Relaxed structures from a DFT study of interstitial H in amorphous In-Sn oxide (In:Sn = 9:1)

They can include metastable forms and reference structures, such as a clean host or a free molecule. Learned potentials proposed many of the starting structures, and made any amorphous part.

A periodic cell (HIn54O93Sn6, charge +1), relaxed in r2SCAN:
154
Lattice="12.5471 0 0 0 12.5471 0 0 0 12.5471" pbc="T T T"
In 4.886 4.662 0.191
Sn 10.811 5.03 0.238
O 11.592 0.115 0.448
O 2.053 11.235 0.389
In 3.764 1.651 0.575
O 12.33 3.73 0.901
O 1.615 1.45 1.014
O 7.012 4.838 1.126
O 7.835 1.753 1.235
O 11.876 6.568 1.191
O 9.304 11.215 1.242
O 9.388 7.966 1.296
In 5.016 11.304 1.301
O 6.393 7.885 1.427
O 3.725 9.541 1.443
Sn 1.539 9.525 1.482
In 7.911 9.52 1.465
O 12.051 9.762 1.471
In 1.248 5.958 1.586
O 4.772 3.148 1.706
O 4.088 5.892 1.726
In 11.969 1.883 1.786
O 9.704 4.952 1.922
In 8.041 6.404 2.07
Sn 11.13 11.501 2.179
O 4.04 0.309 2.3
O 1.983 7.767 2.346
O 6.753 11.177 2.353
In 6.839 3.184 2.451
In 4.513 7.855 2.528
In 11.074 8.047 2.547
In 8.195 0.227 2.578
O 10.247 0.75 2.826
In 2.048 12.544 2.774
O 0.05 0.177 3.137
O 1.646 10.515 3.217
In 3.786 4.561 3.336
O 1.605 5.253 3.507
O 8.128 9.23 3.54
O 11.933 2.916 3.603
O 6.63 1.47 3.746
In 10.319 4.367 3.834
O 10.81 10.315 3.767
O 2.94 2.683 3.924
O 8.294 3.705 3.987
O 7.287 6.493 4.118
O 10.11 6.706 4.06
O 12.462 8.128 4.192
In 4.583 1.191 4.25
O 3.823 6.748 4.301
O 4.923 9.211 4.325
O 5.523 4.092 4.406
In 1.806 7.246 4.481
In 6.741 10.51 4.479
In 0.202 10.241 4.734
O 8.392 12.167 4.662
In 1.136 3.667 4.829
O 2.776 12.459 4.787
In 11.577 1.123 4.876
In 8.581 7.934 5.063
Sn 7.241 4.86 5.319
O 5.444 11.868 5.362
In 7.958 1.626 5.454
O 11.684 4.718 5.494
In 3.698 10.623 5.58
O 9.96 2.189 5.654
In 11.45 6.846 5.734
In 9.723 10.868 5.66
O 1.901 9.487 5.807
In 4.763 7.58 5.944
O 11.694 11.763 5.903
O 0.639 2.041 6.035
O 2.762 4.539 6.106
O 10.351 8.757 6.075
O 7.878 9.827 6.165
O 4.511 1.661 6.322
O 9 5.08 6.411
O 0.921 6.838 6.385
O 6.917 3.243 6.519
In 4.647 3.733 6.488
In 2.433 1 6.588
O 5.771 5.818 6.653
H 6.886 6.726 6.942
In 10.61 3.68 7.02
O 7.695 7.348 7
O 5.107 9.364 7.075
O 7.527 0.877 7.405
O 3.522 11.823 7.441
In 5.565 12.517 7.443
O 3.294 7.421 7.507
In 1.323 8.516 7.619
In 2.172 5.532 7.832
O 10.896 6.813 7.838
O 9.799 11.084 7.921
In 7.103 9.182 8.046
O 0.961 0.216 8.066
O 2.616 2.43 8.239
In 10.346 8.913 8.174
O 11.119 2.043 8.26
O 0.394 4.463 8.344
In 8.858 6.063 8.326
O 12.212 9.681 8.399
In 11.702 11.883 8.488
In 0.607 2.339 8.586
In 6.957 2.801 8.614
O 5.063 3.693 8.608
O 6.81 11.123 8.793
In 4.14 8.838 8.929
O 10.251 4.543 9.033
In 8.532 12.482 9.016
In 2.363 11.678 9.246
O 7.442 4.929 9.339
In 5.427 5.72 9.33
O 1.02 6.972 9.264
O 8.814 8.136 9.327
O 2.123 9.485 9.281
O 5.556 1.001 9.402
Sn 11.851 5.852 9.413
O 5.988 7.864 9.351
O 3.357 5.525 9.612
O 8.343 2.009 9.905
In 3.917 2.28 9.855
O 4.146 10.75 9.992
O 10.423 0.228 10.066
In 10.432 2.538 10.213
O 0.427 11.406 10.374
O 11.317 7.576 10.479
In 0.063 9.334 10.589
O 2.747 0.631 10.733
O 0.143 2.131 10.743
In 5.866 11.688 10.659
In 2.32 6.83 10.931
O 3.98 8.062 11.072
O 12.133 4.971 11.178
O 10.586 9.881 11.225
O 7.913 12.201 11.187
O 6.187 3.285 11.434
O 5.914 5.979 11.43
Sn 9.569 8.13 11.377
In 7.79 4.684 11.532
O 3.347 3.185 11.704
In 6.029 8.061 11.745
In 0.934 0.269 11.836
In 7.217 1.557 11.849
In 1.178 3.611 11.827
O 9.292 6.165 11.783
In 3.331 9.917 11.768
In 9.927 11.735 11.813
O 9.657 3.522 11.895
O 7.881 9.039 11.867
O 1.473 8.649 12.054
O 5.523 10.181 12.147
O 5.344 0.417 12.386
O 2.124 5.407 12.393

A periodic cell (HIn54O93Sn6, charge +1), relaxed in HSE06:
154
Lattice="12.5471 0 0 0 12.5471 0 0 0 12.5471" pbc="T T T"
In 4.937 4.663 0.219
Sn 10.819 5.028 0.243
O 11.592 0.091 0.439
O 2.053 11.214 0.358
In 3.765 1.666 0.596
O 12.298 3.674 0.866
O 1.636 1.415 1.016
O 7.813 1.722 1.243
O 7.027 4.833 1.15
O 11.896 6.53 1.222
O 9.307 11.193 1.233
In 5.033 11.313 1.296
O 6.368 7.894 1.444
O 9.363 7.935 1.417
O 3.73 9.556 1.441
Sn 1.542 9.536 1.466
In 7.925 9.494 1.506
O 12.062 9.746 1.472
In 1.288 5.984 1.579
O 4.797 3.149 1.706
O 4.073 5.887 1.723
In 11.953 1.861 1.786
O 9.722 4.937 1.923
In 8.054 6.382 2.09
Sn 11.133 11.485 2.163
O 4.041 0.302 2.301
O 1.988 7.787 2.34
O 6.756 11.169 2.356
In 6.861 3.167 2.458
In 4.5 7.872 2.53
In 8.198 0.206 2.583
In 11.094 8.023 2.554
O 10.244 0.723 2.801
In 2.048 12.545 2.779
O 0.047 0.182 3.111
O 1.629 10.529 3.193
In 3.802 4.569 3.337
O 1.611 5.254 3.499
O 11.921 2.91 3.597
O 8.094 9.244 3.583
O 10.809 10.301 3.739
O 6.626 1.477 3.766
In 10.327 4.372 3.831
O 2.957 2.707 3.913
O 8.303 3.709 3.994
O 7.329 6.476 4.122
O 10.136 6.687 4.093
O 12.471 8.123 4.19
In 4.579 1.195 4.254
O 3.813 6.772 4.293
O 4.908 9.222 4.346
O 5.522 4.106 4.417
In 1.799 7.234 4.472
In 6.73 10.515 4.508
In 0.196 10.234 4.708
O 8.388 12.168 4.662
In 1.15 3.659 4.815
O 2.787 12.469 4.782
In 11.583 1.12 4.866
In 8.596 7.932 5.058
Sn 7.239 4.854 5.319
O 5.439 11.867 5.383
In 7.954 1.617 5.465
O 11.68 4.7 5.505
In 3.69 10.631 5.586
In 9.729 10.871 5.639
O 9.957 2.152 5.669
In 11.461 6.833 5.743
O 1.884 9.521 5.81
O 11.687 11.754 5.836
In 4.75 7.583 5.945
O 0.656 2.029 5.999
O 2.764 4.534 6.126
O 10.356 8.76 6.055
O 7.893 9.839 6.184
O 4.495 1.671 6.315
O 8.984 5.053 6.424
O 0.924 6.854 6.379
O 6.911 3.244 6.524
In 4.65 3.738 6.494
In 2.422 0.996 6.59
O 5.786 5.837 6.622
H 6.903 6.74 6.92
In 10.587 3.667 7.006
O 7.71 7.352 6.992
O 5.104 9.354 7.081
O 7.508 0.88 7.41
O 3.514 11.836 7.438
In 5.551 12.534 7.447
O 3.283 7.44 7.492
In 1.323 8.53 7.609
In 2.179 5.554 7.831
O 10.898 6.821 7.832
O 9.824 11.103 7.917
In 7.084 9.189 8.032
O 0.93 0.209 8.07
In 10.344 8.925 8.133
O 2.604 2.398 8.245
O 11.127 2.085 8.275
In 8.864 6.057 8.305
O 0.441 4.474 8.392
O 12.205 9.664 8.417
In 0.606 2.342 8.602
In 6.947 2.81 8.616
O 5.063 3.701 8.619
In 11.703 11.863 8.555
O 6.81 11.128 8.795
In 4.139 8.835 8.93
O 10.263 4.566 9.014
In 8.524 12.485 9.008
In 2.355 11.671 9.233
O 7.45 4.951 9.347
O 1.02 6.985 9.27
O 5.983 7.869 9.346
O 8.823 8.15 9.298
O 2.133 9.496 9.251
O 5.537 1.006 9.402
In 5.443 5.728 9.357
Sn 11.861 5.855 9.408
O 3.381 5.575 9.59
O 8.335 2.015 9.89
In 3.896 2.264 9.856
O 4.141 10.748 9.991
O 10.401 0.232 10.073
In 10.417 2.555 10.206
O 0.418 11.388 10.383
O 11.313 7.569 10.471
In 0.053 9.319 10.593
O 2.72 0.616 10.7
O 0.146 2.133 10.742
In 5.855 11.695 10.65
In 2.331 6.836 10.921
O 3.983 8.071 11.081
O 12.112 4.976 11.176
O 10.57 9.871 11.216
O 7.903 12.216 11.179
Sn 9.55 8.127 11.295
O 6.224 3.304 11.462
In 7.81 4.704 11.533
O 5.925 5.991 11.45
O 3.337 3.171 11.704
In 0.941 0.261 11.834
In 1.159 3.617 11.819
O 9.297 6.194 11.817
In 6.02 8.071 11.78
In 3.338 9.922 11.764
In 9.913 11.722 11.811
In 7.206 1.556 11.854
O 9.652 3.55 11.871
O 7.894 8.987 11.91
O 1.474 8.649 12.04
O 5.523 10.195 12.14
O 5.326 0.426 12.377
O 2.087 5.415 12.368

A periodic cell (HIn54O93Sn6, net moment 1 μB), relaxed in r2SCAN:
154
Lattice="12.5471 0 0 0 12.5471 0 0 0 12.5471" pbc="T T T"
In 4.905 4.655 0.19
Sn 10.825 5.011 0.25
O 11.616 0.086 0.436
O 2.072 11.209 0.381
In 3.778 1.639 0.589
O 12.34 3.697 0.889
O 1.634 1.421 1.02
O 7.022 4.833 1.131
O 7.828 1.76 1.249
O 11.908 6.535 1.206
O 9.322 11.194 1.239
O 9.401 7.935 1.315
In 5.032 11.281 1.301
O 6.407 7.864 1.425
Sn 1.559 9.51 1.487
O 3.746 9.525 1.452
In 7.932 9.491 1.472
O 12.07 9.737 1.467
In 1.3 5.964 1.592
O 4.774 3.144 1.705
O 4.084 5.883 1.73
In 11.975 1.867 1.785
O 9.725 4.921 1.943
In 8.059 6.378 2.102
Sn 11.151 11.484 2.167
O 4.058 0.286 2.305
O 6.779 11.165 2.341
O 2.02 7.764 2.369
In 6.832 3.196 2.484
In 8.212 0.226 2.566
In 4.55 7.84 2.555
In 11.087 8.017 2.552
O 10.268 0.749 2.784
In 2.064 12.537 2.791
O 0.063 0.168 3.133
O 1.647 10.507 3.215
In 3.799 4.546 3.349
O 1.642 5.248 3.515
O 8.15 9.213 3.548
O 11.956 2.907 3.603
O 6.633 1.454 3.744
O 10.828 10.311 3.755
O 2.946 2.65 3.916
In 10.297 4.329 3.876
O 8.264 3.724 4.021
O 7.246 6.491 4.123
O 10.102 6.7 4.066
O 12.491 8.096 4.179
In 4.598 1.168 4.259
O 3.876 6.743 4.342
O 4.969 9.197 4.319
O 5.534 4.07 4.394
In 1.86 7.248 4.511
In 6.766 10.509 4.467
O 8.431 12.197 4.637
In 0.202 10.208 4.735
In 1.143 3.652 4.825
O 2.795 12.42 4.795
In 11.612 1.111 4.875
In 8.578 7.927 5.099
In 7.974 1.647 5.439
Sn 7.202 4.904 5.388
O 5.456 11.851 5.357
O 11.703 4.71 5.496
O 9.996 2.214 5.599
In 3.732 10.566 5.581
In 9.743 10.881 5.648
In 11.462 6.842 5.721
O 1.907 9.463 5.8
O 11.716 11.757 5.892
O 0.663 2.017 6.038
In 4.917 7.494 5.996
O 10.416 8.792 6.048
O 2.732 4.492 6.111
O 7.904 9.908 6.158
O 4.517 1.629 6.329
O 9.022 5.061 6.367
O 0.931 6.827 6.387
O 6.912 3.211 6.511
In 4.625 3.697 6.517
In 2.446 0.959 6.589
O 5.663 5.652 6.728
O 7.707 7.371 6.926
In 10.626 3.695 7.031
O 5.12 9.342 7.059
O 7.547 0.822 7.387
O 3.537 11.78 7.441
In 5.586 12.47 7.443
O 3.315 7.413 7.491
In 1.336 8.501 7.622
H 8.999 2.506 7.768
In 2.173 5.529 7.819
O 10.901 6.808 7.818
O 9.83 11.078 7.926
In 7.132 9.113 7.992
O 0.975 0.188 8.072
In 10.345 8.899 8.14
O 2.643 2.387 8.245
In 8.786 6.094 8.229
O 11.153 2.033 8.265
O 0.394 4.447 8.342
O 12.22 9.652 8.415
In 11.721 11.857 8.517
In 0.638 2.326 8.586
In 6.994 2.79 8.61
O 5.085 3.623 8.648
O 6.833 11.061 8.793
In 4.161 8.818 8.92
O 10.235 4.562 9.027
In 8.533 12.435 9.022
In 5.455 5.702 9.245
In 2.381 11.649 9.248
O 7.463 4.907 9.329
O 1.022 6.948 9.26
O 8.842 8.12 9.338
O 2.137 9.459 9.287
O 5.578 0.94 9.404
Sn 11.834 5.84 9.406
O 6.001 7.85 9.355
O 3.381 5.508 9.58
O 8.338 1.965 9.945
In 3.949 2.237 9.869
O 4.159 10.72 9.994
O 10.429 0.217 10.068
In 10.436 2.538 10.208
O 0.441 11.38 10.381
O 11.34 7.546 10.503
In 0.075 9.303 10.597
O 2.763 0.6 10.73
O 0.162 2.108 10.739
In 5.889 11.646 10.656
In 2.343 6.801 10.908
O 3.993 8.036 11.074
O 12.13 4.942 11.169
O 10.6 9.858 11.227
O 7.925 12.167 11.202
O 5.919 5.949 11.399
Sn 9.577 8.104 11.357
O 6.198 3.262 11.454
In 7.797 4.673 11.52
O 3.35 3.158 11.706
In 6.047 8.027 11.732
In 0.956 0.248 11.839
In 1.185 3.599 11.819
O 9.302 6.148 11.807
In 3.349 9.886 11.773
In 9.943 11.713 11.811
In 7.218 1.53 11.865
O 9.667 3.507 11.895
O 7.897 9.01 11.877
O 1.49 8.621 12.062
O 5.539 10.152 12.148
O 5.348 0.391 12.386
O 2.132 5.394 12.381

A periodic cell (HIn54O93Sn6, net moment 1 μB), relaxed in HSE06:
154
Lattice="12.5471 0 0 0 12.5471 0 0 0 12.5471" pbc="T T T"
In 4.959 4.66 0.218
Sn 10.831 5.01 0.253
O 11.616 0.062 0.427
O 2.07 11.19 0.354
In 3.777 1.654 0.605
O 12.307 3.646 0.857
O 1.652 1.389 1.022
O 7.035 4.827 1.156
O 11.925 6.502 1.233
O 9.324 11.175 1.23
O 7.8 1.733 1.256
In 5.047 11.292 1.295
O 6.384 7.876 1.441
O 9.379 7.908 1.427
O 3.749 9.543 1.447
Sn 1.56 9.52 1.47
In 7.944 9.468 1.512
O 12.08 9.722 1.469
In 1.331 5.986 1.587
O 4.792 3.147 1.702
O 4.075 5.882 1.725
In 11.959 1.848 1.788
O 9.742 4.912 1.943
In 8.069 6.359 2.117
Sn 11.153 11.471 2.15
O 4.056 0.282 2.304
O 6.78 11.158 2.346
O 2.022 7.782 2.36
In 6.847 3.181 2.498
In 8.214 0.208 2.569
In 4.539 7.862 2.555
In 11.107 7.994 2.559
O 10.265 0.726 2.753
In 2.063 12.533 2.79
O 0.06 0.174 3.109
O 1.63 10.518 3.193
In 3.815 4.554 3.344
O 1.649 5.25 3.506
O 11.946 2.903 3.6
O 8.119 9.226 3.589
O 10.826 10.299 3.727
O 6.625 1.459 3.764
O 2.965 2.68 3.91
In 10.311 4.341 3.869
O 8.283 3.717 4.028
O 7.294 6.473 4.125
O 10.132 6.681 4.099
O 12.499 8.092 4.178
In 4.591 1.171 4.263
O 3.864 6.767 4.331
O 4.95 9.213 4.331
O 5.546 4.086 4.383
In 1.85 7.239 4.499
In 6.754 10.513 4.493
O 8.428 12.201 4.634
In 0.196 10.204 4.71
In 1.16 3.647 4.816
O 2.803 12.433 4.788
In 11.621 1.111 4.869
In 8.595 7.925 5.095
In 7.974 1.642 5.446
Sn 7.209 4.895 5.381
O 5.449 11.851 5.378
O 11.699 4.694 5.508
O 9.996 2.171 5.625
In 3.723 10.576 5.584
In 9.747 10.884 5.625
In 11.474 6.832 5.733
O 1.893 9.49 5.801
O 11.709 11.748 5.826
O 0.681 2.007 6.004
In 4.882 7.492 5.999
O 10.424 8.798 6.028
O 2.738 4.49 6.132
O 7.915 9.931 6.174
O 4.501 1.645 6.322
O 9.005 5.035 6.383
O 0.937 6.84 6.38
O 6.91 3.213 6.514
In 4.637 3.709 6.516
In 2.438 0.958 6.593
O 5.681 5.667 6.689
O 7.759 7.395 6.932
In 10.6 3.686 7.019
O 5.116 9.325 7.059
O 7.532 0.832 7.395
O 3.53 11.795 7.436
In 5.573 12.492 7.445
O 3.303 7.424 7.485
In 1.335 8.511 7.612
H 9.034 2.369 7.774
In 2.18 5.545 7.823
O 10.909 6.818 7.815
O 9.852 11.095 7.924
In 7.115 9.119 7.975
O 0.942 0.181 8.075
In 10.339 8.909 8.1
In 8.794 6.093 8.216
O 11.156 2.078 8.282
O 2.627 2.358 8.252
O 0.438 4.456 8.391
O 12.21 9.632 8.432
In 0.634 2.326 8.606
In 6.986 2.806 8.608
In 11.721 11.832 8.581
O 5.082 3.633 8.653
O 6.828 11.067 8.791
In 4.16 8.816 8.921
O 10.243 4.585 9.007
In 8.525 12.436 9.013
In 2.372 11.644 9.234
O 7.467 4.928 9.334
In 5.467 5.709 9.28
O 1.025 6.959 9.269
O 5.995 7.853 9.348
O 8.855 8.136 9.319
O 2.148 9.471 9.252
O 5.555 0.945 9.403
Sn 11.844 5.843 9.403
O 3.401 5.55 9.568
O 8.326 1.977 9.931
In 3.926 2.227 9.866
O 4.153 10.718 9.993
O 10.407 0.22 10.075
In 10.418 2.554 10.202
O 0.434 11.361 10.39
O 11.339 7.537 10.504
In 0.065 9.288 10.6
In 5.876 11.656 10.643
O 2.736 0.585 10.699
O 0.164 2.108 10.74
In 2.353 6.808 10.904
O 3.996 8.046 11.081
O 12.108 4.943 11.168
O 10.588 9.849 11.225
O 7.913 12.183 11.192
Sn 9.565 8.103 11.29
O 5.935 5.966 11.422
O 6.231 3.285 11.479
In 7.816 4.693 11.52
O 3.336 3.143 11.702
In 0.961 0.241 11.836
In 1.166 3.603 11.813
O 9.307 6.175 11.838
In 6.04 8.042 11.764
In 3.356 9.892 11.768
In 9.928 11.7 11.809
In 7.206 1.532 11.868
O 9.659 3.534 11.873
O 7.912 8.963 11.919
O 1.492 8.623 12.047
O 5.538 10.169 12.139
O 5.331 0.403 12.377
O 2.092 5.402 12.361

A periodic cell (HIn54O93Sn6, charge -1), relaxed in r2SCAN:
154
Lattice="12.5471 0 0 0 12.5471 0 0 0 12.5471" pbc="T T T"
In 4.888 4.653 0.187
Sn 10.843 5.017 0.248
O 11.618 0.077 0.428
O 2.063 11.198 0.387
In 3.764 1.622 0.567
O 12.372 3.708 0.889
O 1.63 1.401 1.031
O 7.028 4.836 1.137
O 7.805 1.764 1.239
O 11.915 6.546 1.209
O 9.32 11.185 1.241
O 9.399 7.926 1.343
In 5.029 11.269 1.312
O 6.408 7.865 1.43
Sn 1.546 9.496 1.485
O 3.738 9.514 1.464
In 7.935 9.479 1.484
O 12.06 9.729 1.472
In 1.294 5.943 1.593
O 4.74 3.135 1.689
O 4.084 5.884 1.737
In 11.99 1.869 1.772
O 9.759 4.906 1.948
In 8.084 6.357 2.116
Sn 11.148 11.484 2.16
O 4.051 0.276 2.304
O 6.781 11.16 2.34
O 1.998 7.751 2.367
In 6.797 3.194 2.482
In 8.21 0.233 2.551
In 4.564 7.831 2.564
In 11.087 8.009 2.567
O 10.27 0.756 2.746
In 2.06 12.52 2.788
O 0.06 0.159 3.132
O 1.634 10.493 3.214
In 3.771 4.536 3.342
O 1.626 5.246 3.529
O 11.986 2.903 3.594
O 8.165 9.222 3.562
O 6.623 1.442 3.733
O 10.831 10.321 3.758
O 2.933 2.638 3.917
In 10.297 4.279 3.891
O 8.251 3.756 3.98
O 7.223 6.525 4.109
O 10.101 6.692 4.066
O 12.48 8.089 4.199
In 4.589 1.157 4.254
O 5.535 4.094 4.31
O 3.864 6.752 4.348
O 4.979 9.194 4.321
In 1.852 7.256 4.514
In 6.774 10.515 4.47
O 8.431 12.187 4.617
In 0.197 10.202 4.74
In 1.135 3.649 4.848
O 2.789 12.398 4.793
In 11.631 1.106 4.867
In 8.576 7.919 5.109
Sn 7.177 4.911 5.34
In 7.955 1.621 5.441
O 5.454 11.848 5.356
O 9.977 2.191 5.487
O 11.656 4.65 5.559
In 3.74 10.557 5.588
In 9.74 10.881 5.645
In 11.446 6.794 5.732
O 1.909 9.449 5.792
O 11.72 11.757 5.896
O 0.679 1.996 6.034
In 4.928 7.493 5.995
O 10.41 8.789 6.043
O 2.75 4.478 6.113
O 7.904 9.918 6.165
O 4.499 1.612 6.32
O 8.986 5.137 6.312
O 6.836 3.199 6.402
O 0.926 6.808 6.389
In 4.638 3.672 6.538
In 2.45 0.942 6.593
O 5.654 5.642 6.708
O 7.68 7.388 6.935
In 10.444 3.596 7.041
O 5.113 9.338 7.062
O 7.52 0.808 7.38
O 3.541 11.763 7.445
O 3.312 7.416 7.482
In 5.58 12.476 7.457
In 1.327 8.499 7.616
H 8.892 2.925 7.828
In 2.208 5.537 7.817
O 10.914 6.829 7.822
O 9.829 11.101 7.92
In 7.129 9.119 8
O 1 0.187 8.077
In 10.35 8.924 8.132
In 8.812 6.112 8.213
O 11.207 1.99 8.262
O 2.683 2.377 8.255
O 0.499 4.458 8.446
O 12.224 9.675 8.398
In 7.171 2.868 8.515
In 11.714 11.909 8.501
In 0.667 2.342 8.592
O 5.191 3.592 8.652
O 6.836 11.045 8.804
In 4.155 8.807 8.924
O 10.288 4.592 9.049
In 8.507 12.446 9.03
In 5.485 5.691 9.263
O 1.038 6.979 9.267
O 8.85 8.138 9.33
O 2.133 9.465 9.275
In 2.391 11.652 9.26
O 5.556 0.867 9.435
O 7.501 4.969 9.361
Sn 11.863 5.846 9.407
O 5.997 7.853 9.366
O 3.414 5.508 9.578
In 4.009 2.234 9.867
O 8.3 1.94 10.023
O 4.154 10.698 10.008
O 10.413 0.217 10.069
In 10.403 2.527 10.169
O 0.437 11.388 10.375
O 11.345 7.558 10.489
In 0.079 9.311 10.578
O 0.164 2.111 10.746
In 5.887 11.618 10.664
O 2.771 0.595 10.752
In 2.346 6.79 10.912
O 3.988 8.028 11.082
O 12.18 5.006 11.2
O 10.605 9.858 11.232
O 7.914 12.126 11.22
Sn 9.581 8.104 11.34
O 5.919 5.951 11.415
O 6.178 3.276 11.491
In 7.803 4.665 11.546
O 3.345 3.149 11.685
In 6.048 8.022 11.743
In 0.951 0.251 11.833
In 1.193 3.612 11.79
O 9.307 6.157 11.825
In 3.344 9.876 11.784
In 9.931 11.709 11.81
In 7.19 1.516 11.855
O 9.698 3.523 11.88
O 7.903 8.999 11.885
O 1.483 8.618 12.058
O 5.532 10.134 12.162
O 5.34 0.372 12.399
O 2.173 5.387 12.394

A periodic cell (HIn54O93Sn6, charge -1), relaxed in HSE06:
154
Lattice="12.5471 0 0 0 12.5471 0 0 0 12.5471" pbc="T T T"
In 4.945 4.656 0.218
Sn 10.851 5.013 0.249
O 11.617 0.05 0.418
O 2.06 11.18 0.357
In 3.764 1.638 0.588
O 12.334 3.651 0.858
O 1.647 1.371 1.033
O 7.043 4.832 1.16
O 11.938 6.509 1.236
O 9.32 11.164 1.231
O 7.775 1.738 1.25
In 5.044 11.283 1.304
O 6.381 7.883 1.444
O 9.379 7.9 1.451
Sn 1.548 9.51 1.469
O 3.74 9.534 1.458
In 7.947 9.457 1.523
O 12.069 9.712 1.474
In 1.337 5.972 1.587
O 4.758 3.139 1.686
O 4.067 5.887 1.728
In 11.969 1.846 1.775
O 9.776 4.899 1.944
In 8.099 6.337 2.129
Sn 11.146 11.469 2.143
O 4.049 0.272 2.306
O 6.78 11.153 2.345
O 2.003 7.776 2.362
In 6.812 3.183 2.501
In 8.209 0.217 2.556
In 4.548 7.856 2.561
In 11.111 7.982 2.572
O 10.263 0.731 2.715
In 2.058 12.521 2.792
O 0.054 0.165 3.108
O 1.618 10.507 3.192
In 3.793 4.545 3.335
O 1.637 5.248 3.519
O 11.976 2.898 3.59
O 8.134 9.235 3.601
O 10.829 10.31 3.73
O 6.618 1.444 3.757
O 2.958 2.669 3.911
In 10.316 4.297 3.881
O 8.282 3.741 3.989
O 7.28 6.507 4.106
O 10.136 6.673 4.095
O 12.489 8.086 4.197
In 4.585 1.157 4.261
O 5.568 4.114 4.27
O 3.853 6.774 4.334
O 4.96 9.209 4.333
In 1.844 7.249 4.505
In 6.762 10.52 4.496
O 8.426 12.188 4.615
In 0.191 10.196 4.715
In 1.156 3.64 4.83
O 2.796 12.412 4.789
In 11.641 1.102 4.862
In 8.595 7.918 5.104
Sn 7.19 4.902 5.328
O 5.446 11.847 5.378
In 7.959 1.614 5.453
O 9.982 2.138 5.525
O 11.655 4.637 5.563
In 3.73 10.565 5.591
In 9.745 10.883 5.622
In 11.459 6.782 5.744
O 1.897 9.468 5.79
O 11.716 11.742 5.835
O 0.698 1.987 5.996
In 4.892 7.49 5.996
O 10.416 8.795 6.023
O 2.76 4.474 6.135
O 7.914 9.94 6.181
O 4.481 1.629 6.315
O 8.974 5.114 6.325
O 6.829 3.202 6.395
O 0.932 6.817 6.382
In 4.65 3.684 6.548
In 2.438 0.943 6.599
O 5.671 5.653 6.653
O 7.735 7.41 6.94
In 10.434 3.59 7.029
O 5.108 9.319 7.062
O 7.502 0.819 7.389
O 3.53 11.775 7.438
O 3.3 7.421 7.477
In 5.564 12.498 7.458
In 1.324 8.505 7.607
H 8.889 2.928 7.845
In 2.209 5.547 7.821
O 10.924 6.84 7.818
O 9.85 11.116 7.916
In 7.112 9.122 7.982
O 0.966 0.181 8.08
In 10.342 8.932 8.092
In 8.821 6.108 8.199
O 11.213 2.045 8.288
O 2.664 2.355 8.263
O 12.214 9.652 8.415
In 7.171 2.889 8.512
O 0.53 4.465 8.485
In 0.665 2.341 8.628
In 11.715 11.879 8.564
O 5.192 3.6 8.661
O 6.833 11.047 8.802
In 4.154 8.803 8.924
O 10.289 4.621 9.031
In 8.497 12.446 9.021
O 2.142 9.471 9.242
In 2.381 11.643 9.244
In 5.494 5.696 9.309
O 1.041 6.983 9.274
O 8.863 8.154 9.312
O 5.521 0.861 9.433
O 7.503 4.992 9.368
Sn 11.87 5.849 9.407
O 5.99 7.852 9.358
O 3.432 5.542 9.565
In 3.983 2.219 9.866
O 8.278 1.941 10.02
O 4.147 10.69 10.004
O 10.39 0.218 10.072
In 10.368 2.545 10.154
O 0.427 11.368 10.381
O 11.346 7.548 10.492
In 0.07 9.295 10.582
O 2.745 0.575 10.717
In 5.873 11.627 10.65
O 0.178 2.103 10.755
In 2.357 6.794 10.905
O 3.991 8.034 11.089
O 12.157 4.996 11.196
O 10.593 9.848 11.229
O 7.901 12.137 11.211
Sn 9.57 8.103 11.277
O 5.934 5.971 11.441
O 6.212 3.301 11.517
In 7.823 4.686 11.55
O 3.334 3.132 11.683
In 0.957 0.243 11.829
In 1.176 3.611 11.793
In 6.042 8.039 11.774
In 3.35 9.88 11.779
In 9.914 11.695 11.804
In 7.179 1.52 11.86
O 9.688 3.549 11.856
O 9.316 6.184 11.856
O 7.918 8.952 11.926
O 1.486 8.62 12.044
O 5.53 10.152 12.152
O 5.322 0.386 12.39
O 2.133 5.393 12.372
